Relaxed structures from a DFT study of interstitial vanadium inside the layer in free-standing monolayer 2H-WSe2

They can include metastable forms and reference structures, such as a clean host or a free molecule. Learned potentials proposed many of the starting structures, and made any amorphous part.

A slab (Se72VW36, charge -1), relaxed in HSE06:
109
Lattice="19.7233 0 0 -9.8616 17.0809 0 0 0 19" pbc="T T F"
Se -0.001 2.123 7.712
Se -6.38 13.174 7.712
Se 6.378 13.174 7.711
Se 3.279 1.921 7.841
Se 6.569 1.896 7.846
Se 9.861 1.902 7.838
Se 13.152 1.896 7.846
Se 16.442 1.921 7.841
Se 8.22 4.744 7.838
Se 11.501 4.744 7.838
Se -1.658 4.812 7.837
Se 1.656 4.811 7.838
Se 4.935 4.753 7.836
Se 14.786 4.753 7.836
Se -3.278 7.598 7.827
Se -0.001 7.615 7.828
Se 3.276 7.598 7.827
Se 6.57 7.584 7.836
Se 9.861 7.597 7.846
Se 13.151 7.584 7.836
Se -4.881 10.394 7.837
Se -1.625 10.428 7.828
Se 1.623 10.428 7.828
Se 4.879 10.394 7.837
Se 8.194 10.434 7.841
Se 11.527 10.434 7.841
Se -3.224 13.265 7.837
Se -0.001 13.275 7.827
Se 3.222 13.265 7.837
Se -4.916 16.116 7.841
Se -1.636 16.134 7.836
Se 1.634 16.134 7.836
Se 4.914 16.116 7.841
Se 9.861 13.289 7.904
Se -8.222 16.131 7.904
Se 8.219 16.131 7.904
W 3.33 0.027 9.5
W 9.861 0.006 9.5
W 16.391 0.027 9.5
W -0.001 0.457 9.5
W 8.219 2.849 9.5
W 11.503 2.849 9.5
W -1.619 2.928 9.5
W 1.617 2.927 9.5
W 4.924 2.864 9.5
W 14.798 2.864 9.5
W -3.303 5.726 9.5
W -0.001 5.744 9.5
W 3.301 5.726 9.5
W 6.578 5.692 9.5
W 9.861 5.693 9.5
W 13.144 5.692 9.5
W -4.912 8.512 9.5
W -1.638 8.545 9.5
W 1.636 8.545 9.5
W 4.91 8.512 9.5
W 8.2 8.539 9.5
W 11.521 8.539 9.5
W 9.861 11.337 9.5
W -6.493 11.37 9.5
W -3.245 11.363 9.5
W -0.001 11.381 9.5
W 3.243 11.363 9.5
W 6.492 11.37 9.5
W -7.823 14.007 9.5
W 7.822 14.006 9.5
W -4.875 14.173 9.5
W -1.61 14.232 9.5
W 1.608 14.232 9.5
W 4.873 14.173 9.5
V 9.861 15.184 9.5
W -3.277 17.068 9.5
W 3.275 17.068 9.5
Se 9.861 13.289 11.096
Se -8.222 16.132 11.096
Se 8.219 16.131 11.095
Se 3.279 1.921 11.16
Se 6.569 1.896 11.154
Se 9.861 1.902 11.162
Se 13.152 1.896 11.154
Se 16.442 1.921 11.159
Se 8.22 4.744 11.162
Se 11.501 4.744 11.162
Se -1.658 4.811 11.163
Se 1.656 4.811 11.163
Se 4.935 4.753 11.164
Se 14.786 4.753 11.164
Se -3.279 7.598 11.173
Se -0.001 7.615 11.173
Se 3.276 7.598 11.173
Se 6.57 7.584 11.164
Se 9.861 7.598 11.154
Se 13.151 7.584 11.164
Se -4.881 10.394 11.163
Se -1.625 10.428 11.173
Se 1.623 10.428 11.173
Se 4.88 10.395 11.163
Se 8.194 10.434 11.159
Se 11.527 10.434 11.159
Se -3.224 13.265 11.163
Se -0.001 13.275 11.173
Se 3.222 13.265 11.163
Se -4.916 16.116 11.159
Se -1.636 16.134 11.164
Se 1.634 16.134 11.164
Se 4.914 16.116 11.159
Se -0.001 2.123 11.289
Se -6.381 13.174 11.288
Se 6.379 13.174 11.288

A slab (Se72VW36, charge -2, net moment 1 μB), relaxed in HSE06:
109
Lattice="19.7233 0 0 -9.8616 17.0809 0 0 0 19" pbc="T T F"
Se 0 2.128 7.699
Se -6.371 13.179 7.707
Se 6.371 13.179 7.707
Se 6.571 1.898 7.844
Se 9.862 1.905 7.843
Se 13.153 1.898 7.844
Se 8.221 4.749 7.842
Se 11.503 4.749 7.842
Se -1.658 4.818 7.84
Se 1.659 4.818 7.84
Se 4.936 4.755 7.837
Se 14.788 4.755 7.837
Se -3.276 7.602 7.827
Se 0 7.617 7.829
Se 3.276 7.602 7.827
Se 6.57 7.588 7.838
Se 9.862 7.605 7.845
Se 13.154 7.588 7.838
Se -4.874 10.394 7.837
Se -1.623 10.43 7.829
Se 1.623 10.43 7.829
Se 4.875 10.394 7.837
Se 8.185 10.441 7.847
Se 11.539 10.441 7.847
Se -3.215 13.264 7.836
Se 0 13.277 7.829
Se 3.215 13.264 7.836
Se -4.903 16.107 7.841
Se -1.633 16.135 7.837
Se 1.633 16.136 7.837
Se 4.903 16.107 7.841
Se 3.277 1.923 7.853
Se 16.447 1.923 7.853
Se 9.861 13.296 7.902
Se -8.214 16.129 7.907
Se 8.215 16.129 7.908
W 3.351 0.013 9.5
W 9.862 0.004 9.501
W 16.372 0.013 9.5
W 0.001 0.479 9.5
W 8.214 2.85 9.501
W 11.509 2.85 9.501
W -1.594 2.936 9.5
W 1.595 2.936 9.5
W 4.935 2.869 9.5
W 14.788 2.868 9.5
W -3.305 5.733 9.5
W 0 5.749 9.5
W 3.306 5.733 9.5
W 6.575 5.697 9.5
W 9.862 5.703 9.5
W 13.148 5.697 9.5
W -4.907 8.513 9.5
W -1.637 8.548 9.5
W 1.637 8.548 9.5
W 4.908 8.513 9.5
W 8.201 8.538 9.5
W 11.523 8.538 9.5
W 9.861 11.331 9.5
W -6.472 11.387 9.5
W -3.24 11.364 9.5
W 0 11.383 9.5
W 3.24 11.364 9.5
W 6.473 11.387 9.5
W -7.806 14.006 9.5
W 7.806 14.007 9.5
W -4.866 14.162 9.5
W -1.608 14.234 9.5
W 1.608 14.234 9.5
W 4.866 14.161 9.5
V 9.862 15.181 9.499
W -3.27 17.074 9.5
W 3.27 17.074 9.5
Se 3.277 1.923 11.147
Se 16.447 1.923 11.147
Se 9.862 13.296 11.097
Se -8.214 16.129 11.092
Se 8.215 16.129 11.091
Se 6.57 1.898 11.157
Se 9.862 1.905 11.158
Se 13.153 1.898 11.157
Se 8.221 4.749 11.159
Se 11.503 4.749 11.159
Se -1.658 4.818 11.161
Se 1.659 4.818 11.161
Se 4.936 4.755 11.164
Se 14.788 4.755 11.164
Se -3.276 7.602 11.174
Se 0 7.617 11.171
Se 3.276 7.602 11.174
Se 6.57 7.589 11.163
Se 9.862 7.605 11.155
Se 13.154 7.588 11.163
Se -4.874 10.394 11.163
Se -1.623 10.43 11.172
Se 1.623 10.43 11.172
Se 4.875 10.394 11.163
Se 8.185 10.441 11.153
Se 11.539 10.442 11.153
Se -3.215 13.264 11.165
Se 0 13.277 11.172
Se 3.215 13.264 11.165
Se -4.903 16.107 11.159
Se -1.633 16.136 11.164
Se 1.633 16.136 11.164
Se 4.903 16.107 11.159
Se 0 2.128 11.301
Se -6.371 13.179 11.293
Se 6.371 13.179 11.293

A slab (Se72VW36, charge +1), relaxed in rev-vdW-DF2:
109
Lattice="19.8263 0 0 -9.9132 17.1701 0 0 0 19" pbc="T T F"
Se 0.002 2.105 7.689
Se -6.433 13.251 7.688
Se 6.437 13.251 7.689
Se 3.309 1.927 7.821
Se 6.615 1.907 7.822
Se 9.915 1.908 7.815
Se 13.215 1.907 7.822
Se 16.521 1.927 7.821
Se -1.668 4.82 7.816
Se 1.672 4.82 7.816
Se 4.967 4.773 7.814
Se 8.266 4.764 7.815
Se 11.564 4.764 7.815
Se 14.863 4.773 7.814
Se -3.297 7.631 7.809
Se 0.002 7.641 7.812
Se 3.3 7.631 7.809
Se 6.609 7.617 7.814
Se 9.915 7.622 7.822
Se 13.221 7.617 7.814
Se -4.917 10.447 7.816
Se 4.921 10.447 7.816
Se -1.639 10.483 7.812
Se 1.643 10.483 7.812
Se 8.245 10.476 7.821
Se 11.585 10.476 7.821
Se -3.247 13.34 7.816
Se 0.002 13.345 7.809
Se 3.251 13.34 7.816
Se -4.934 16.205 7.821
Se -1.64 16.217 7.814
Se 1.644 16.217 7.814
Se 4.938 16.205 7.821
Se 9.915 13.345 7.871
Se -8.254 16.216 7.871
Se 8.258 16.216 7.871
W 3.353 0.024 9.5
W 9.915 0.003 9.5
W 16.477 0.024 9.5
W 0.002 0.448 9.5
W -1.642 2.92 9.5
W 1.646 2.92 9.5
W 4.961 2.873 9.5
W 8.268 2.861 9.5
W 11.563 2.861 9.5
W 14.869 2.873 9.5
W 0.002 5.748 9.5
W 3.323 5.743 9.5
W 6.616 5.717 9.5
W 9.915 5.715 9.5
W 13.214 5.717 9.5
W 16.507 5.743 9.5
W -1.648 8.583 9.5
W 1.652 8.583 9.5
W 4.947 8.556 9.5
W 8.252 8.572 9.5
W 11.578 8.572 9.5
W 14.883 8.556 9.5
W -6.55 11.42 9.5
W -3.279 11.43 9.5
W 0.002 11.441 9.5
W 3.282 11.43 9.5
W 6.553 11.42 9.5
W 9.915 11.389 9.5
W -7.868 14.079 9.5
W 7.872 14.08 9.5
W -4.906 14.268 9.5
W -1.623 14.308 9.5
W 1.626 14.308 9.5
W 4.909 14.268 9.5
V 9.915 15.259 9.5
W -3.289 17.162 9.5
W 3.293 17.162 9.5
Se 9.915 13.345 11.129
Se -8.254 16.216 11.129
Se 8.258 16.216 11.128
Se 3.309 1.927 11.179
Se 6.615 1.907 11.178
Se 9.915 1.908 11.185
Se 13.215 1.907 11.178
Se 16.521 1.927 11.179
Se -1.668 4.82 11.184
Se 1.672 4.82 11.184
Se 4.967 4.773 11.186
Se 8.266 4.764 11.185
Se 11.564 4.764 11.185
Se 14.863 4.773 11.186
Se -3.297 7.631 11.191
Se 0.002 7.641 11.188
Se 3.301 7.631 11.191
Se 6.609 7.617 11.186
Se 9.915 7.623 11.178
Se 13.221 7.617 11.186
Se -4.917 10.447 11.184
Se 4.921 10.447 11.184
Se -1.639 10.483 11.188
Se 1.643 10.483 11.188
Se 8.245 10.476 11.179
Se 11.585 10.476 11.179
Se -3.247 13.34 11.184
Se 0.002 13.345 11.191
Se 3.251 13.34 11.184
Se -4.934 16.205 11.179
Se -1.64 16.217 11.186
Se 1.644 16.217 11.186
Se 4.938 16.205 11.179
Se 0.002 2.105 11.311
Se -6.433 13.251 11.312
Se 6.437 13.251 11.311

A slab (Se72VW36, net moment 1 μB), relaxed in rev-vdW-DF2:
109
Lattice="19.8263 0 0 -9.9132 17.1701 0 0 0 19" pbc="T T F"
Se 0 2.117 7.686
Se -6.428 13.25 7.686
Se 6.428 13.25 7.686
Se 3.301 1.929 7.821
Se 6.608 1.908 7.825
Se 9.913 1.911 7.818
Se 13.218 1.908 7.825
Se 16.526 1.929 7.821
Se -1.668 4.829 7.817
Se 1.667 4.829 7.817
Se 4.963 4.776 7.816
Se 8.264 4.768 7.817
Se 11.562 4.768 7.818
Se 14.863 4.776 7.816
Se -3.297 7.636 7.809
Se 0 7.649 7.81
Se 3.297 7.636 7.809
Se 6.607 7.622 7.816
Se 9.913 7.632 7.825
Se 13.22 7.622 7.816
Se -4.913 10.45 7.817
Se -1.637 10.484 7.81
Se 1.637 10.484 7.81
Se 4.913 10.45 7.818
Se 8.241 10.485 7.821
Se 11.586 10.485 7.821
Se -3.246 13.338 7.818
Se 0 13.346 7.809
Se 3.245 13.339 7.817
Se -4.94 16.202 7.821
Se -1.643 16.219 7.816
Se 1.644 16.219 7.816
Se 4.94 16.202 7.822
Se 9.913 13.353 7.878
Se -8.259 16.217 7.878
Se 8.26 16.217 7.878
W 3.351 0.027 9.5
W 9.913 0.005 9.501
W 16.477 0.026 9.5
W 0.001 0.457 9.5
W -1.633 2.93 9.5
W 1.632 2.931 9.5
W 4.954 2.877 9.5
W 8.264 2.863 9.501
W 11.563 2.863 9.501
W 14.872 2.876 9.5
W -3.32 5.75 9.501
W 6.614 5.721 9.5
W 9.913 5.72 9.501
W 13.213 5.721 9.501
W 0 5.762 9.5
W 3.32 5.75 9.5
W -4.942 8.558 9.501
W -1.648 8.588 9.501
W 1.648 8.588 9.501
W 4.942 8.558 9.5
W 8.247 8.58 9.5
W 11.579 8.58 9.5
W -6.539 11.429 9.5
W -3.271 11.427 9.501
W 0 11.442 9.501
W 3.271 11.428 9.501
W 6.54 11.429 9.5
W 9.913 11.394 9.5
W -7.866 14.08 9.5
W 7.866 14.081 9.501
W -4.907 14.257 9.5
W -1.621 14.309 9.501
W 1.621 14.309 9.501
W 4.906 14.257 9.5
V 9.913 15.263 9.5
W -3.293 17.161 9.5
W 3.293 17.161 9.5
Se 9.913 13.352 11.123
Se -8.258 16.217 11.123
Se 8.26 16.217 11.123
Se 3.301 1.929 11.179
Se 6.608 1.907 11.176
Se 9.913 1.911 11.184
Se 13.218 1.907 11.176
Se 16.526 1.929 11.179
Se -1.668 4.828 11.183
Se 1.668 4.828 11.183
Se 4.963 4.776 11.185
Se 8.264 4.768 11.184
Se 11.562 4.768 11.184
Se 14.863 4.776 11.185
Se -3.297 7.635 11.192
Se 0 7.649 11.191
Se 3.297 7.636 11.192
Se 6.607 7.622 11.185
Se 9.913 7.632 11.176
Se 13.22 7.622 11.185
Se -4.913 10.45 11.184
Se -1.637 10.484 11.191
Se 1.637 10.484 11.191
Se 4.913 10.45 11.183
Se 8.241 10.485 11.179
Se 11.586 10.485 11.179
Se -3.246 13.338 11.183
Se 0 13.346 11.192
Se 3.245 13.339 11.184
Se -4.94 16.202 11.179
Se -1.644 16.219 11.185
Se 1.644 16.219 11.185
Se 4.94 16.202 11.179
Se 0 2.117 11.314
Se -6.428 13.25 11.314
Se 6.427 13.25 11.314

A slab (Se72VW36, charge -1), relaxed in rev-vdW-DF2:
109
Lattice="19.8263 0 0 -9.9132 17.1701 0 0 0 19" pbc="T T F"
Se -1.666 4.997 7.728
Se 1.656 5.008 7.726
Se -4.79 16.109 7.714
Se 4.808 16.123 7.718
Se 6.581 1.894 7.828
Se 9.91 1.905 7.815
Se 13.236 1.896 7.825
Se -0.03 2.179 7.799
Se 4.934 4.758 7.827
Se 8.252 4.757 7.826
Se 11.569 4.758 7.825
Se 14.885 4.762 7.824
Se 6.61 7.622 7.818
Se 9.912 7.616 7.817
Se 13.213 7.621 7.817
Se -3.33 7.699 7.814
Se -0.003 7.749 7.807
Se 3.329 7.702 7.815
Se -4.958 10.496 7.808
Se -1.647 10.519 7.806
Se 1.651 10.522 7.807
Se 4.962 10.505 7.808
Se 8.255 10.474 7.822
Se 11.571 10.47 7.82
Se -6.566 13.321 7.816
Se -3.259 13.31 7.806
Se 3.268 13.32 7.807
Se 6.58 13.342 7.822
Se 9.911 13.304 7.804
Se 0.003 13.351 7.806
Se -8.195 16.117 7.822
Se -1.618 16.201 7.817
Se 1.625 16.203 7.816
Se 3.192 1.831 7.906
Se 16.613 1.834 7.915
Se 8.222 16.175 7.862
W 1.264 0.751 9.5
V 18.502 0.785 9.499
W 4.922 2.844 9.5
W 8.252 2.844 9.5
W 11.567 2.845 9.5
W 14.889 2.849 9.499
W -1.654 3.265 9.499
W 1.613 3.291 9.5
W 6.593 5.715 9.5
W 9.911 5.712 9.5
W 13.228 5.717 9.5
W -3.31 5.807 9.499
W 3.306 5.806 9.5
W -0.005 5.875 9.5
W -1.664 8.644 9.5
W 1.66 8.644 9.5
W 4.975 8.615 9.5
W 8.26 8.565 9.5
W 11.565 8.565 9.5
W 14.851 8.61 9.5
W -6.589 11.429 9.5
W -3.294 11.429 9.5
W 3.298 11.436 9.5
W 6.593 11.439 9.5
W 9.915 11.418 9.5
W 0.001 11.461 9.5
W 8.275 14.216 9.5
W 11.571 14.192 9.5
W -4.868 14.273 9.5
W -1.632 14.286 9.5
W 1.637 14.289 9.5
W 4.876 14.288 9.5
W -6.314 16.867 9.5
W 6.339 16.904 9.499
W -3.272 17.128 9.5
W 3.276 17.134 9.5
W 0.002 17.168 9.5
Se 3.192 1.831 11.094
Se 16.613 1.834 11.083
Se 8.223 16.176 11.136
Se 6.581 1.894 11.172
Se 9.911 1.905 11.184
Se 13.236 1.896 11.174
Se -0.031 2.178 11.2
Se 4.934 4.758 11.174
Se 8.252 4.757 11.174
Se 11.57 4.758 11.174
Se 14.885 4.762 11.174
Se 6.61 7.622 11.182
Se 9.912 7.616 11.182
Se 13.213 7.621 11.182
Se -3.33 7.699 11.185
Se -0.003 7.749 11.193
Se 3.329 7.703 11.184
Se -4.958 10.496 11.192
Se -1.647 10.519 11.193
Se 1.651 10.522 11.192
Se 4.962 10.505 11.191
Se 8.255 10.474 11.178
Se 11.571 10.47 11.179
Se -6.567 13.321 11.183
Se -3.259 13.309 11.193
Se 3.268 13.32 11.192
Se 6.58 13.343 11.178
Se 9.911 13.304 11.195
Se 0.003 13.351 11.194
Se -8.195 16.117 11.177
Se -1.617 16.2 11.183
Se 1.626 16.203 11.183
Se -1.666 4.997 11.271
Se 1.656 5.008 11.274
Se -4.79 16.108 11.286
Se 4.808 16.123 11.281

A slab (Se72VW36, charge -2, net moment 1 μB), relaxed in rev-vdW-DF2:
109
Lattice="19.8263 0 0 -9.9132 17.1701 0 0 0 19" pbc="T T F"
Se -1.672 4.998 7.72
Se 1.655 5.015 7.719
Se -4.786 16.098 7.706
Se 4.812 16.127 7.717
Se 6.577 1.886 7.824
Se 9.91 1.906 7.818
Se 13.238 1.898 7.823
Se -0.027 2.176 7.806
Se 4.916 4.753 7.834
Se 8.24 4.751 7.827
Se 11.567 4.757 7.825
Se 14.887 4.763 7.827
Se 6.605 7.619 7.819
Se 9.908 7.612 7.819
Se 13.213 7.619 7.816
Se -3.325 7.702 7.811
Se 0 7.749 7.818
Se 3.324 7.714 7.81
Se -4.954 10.492 7.81
Se -1.642 10.523 7.803
Se 1.651 10.531 7.801
Se 4.962 10.507 7.811
Se 8.252 10.472 7.822
Se 11.571 10.468 7.822
Se -6.555 13.312 7.806
Se -3.254 13.31 7.811
Se 3.273 13.323 7.808
Se 6.579 13.343 7.817
Se 9.915 13.304 7.811
Se 0.009 13.353 7.804
Se -8.185 16.104 7.841
Se -1.616 16.2 7.819
Se 1.63 16.204 7.816
Se 3.179 1.82 7.907
Se 16.615 1.835 7.915
Se 8.226 16.173 7.865
W 1.27 0.758 9.5
V 18.505 0.791 9.5
W 4.917 2.825 9.5
W 8.247 2.839 9.5
W 11.569 2.846 9.5
W 14.891 2.846 9.5
W -1.659 3.273 9.499
W 1.622 3.304 9.5
W 6.585 5.714 9.5
W 9.904 5.707 9.5
W 13.226 5.717 9.5
W -3.304 5.816 9.5
W 3.277 5.83 9.5
W -0.012 5.86 9.5
W 4.973 8.616 9.5
W 8.256 8.564 9.5
W 11.565 8.561 9.5
W 14.854 8.604 9.5
W -1.666 8.653 9.5
W 1.67 8.665 9.5
W -6.584 11.428 9.5
W -3.288 11.426 9.5
W 3.295 11.44 9.5
W 6.592 11.443 9.5
W 9.912 11.414 9.5
W 0.005 11.464 9.5
W 8.265 14.214 9.5
W 11.596 14.17 9.5
W -4.87 14.27 9.5
W -1.622 14.286 9.5
W 1.641 14.29 9.5
W 4.882 14.291 9.5
W -6.298 16.867 9.5
W 6.342 16.906 9.5
W -3.28 17.113 9.5
W 3.279 17.135 9.5
W 0.007 17.168 9.5
Se 3.18 1.82 11.093
Se 16.615 1.835 11.084
Se 8.227 16.173 11.135
Se 6.577 1.886 11.176
Se 9.91 1.906 11.182
Se 13.238 1.898 11.177
Se -0.028 2.176 11.193
Se 4.916 4.753 11.165
Se 8.24 4.751 11.173
Se 11.567 4.757 11.174
Se 14.887 4.763 11.173
Se 6.605 7.619 11.181
Se 9.908 7.612 11.181
Se 13.213 7.618 11.183
Se -3.325 7.702 11.188
Se 0 7.749 11.181
Se 3.324 7.714 11.19
Se -4.954 10.492 11.19
Se -1.643 10.522 11.197
Se 1.651 10.531 11.199
Se 4.962 10.507 11.189
Se 8.252 10.472 11.178
Se 11.571 10.468 11.177
Se -6.555 13.312 11.194
Se -3.254 13.31 11.189
Se 3.273 13.323 11.192
Se 6.579 13.343 11.183
Se 9.915 13.304 11.188
Se 0.009 13.353 11.196
Se -8.185 16.103 11.16
Se -1.616 16.2 11.181
Se 1.63 16.204 11.183
Se -1.673 4.998 11.279
Se 1.655 5.016 11.28
Se -4.786 16.098 11.294
Se 4.812 16.127 11.283
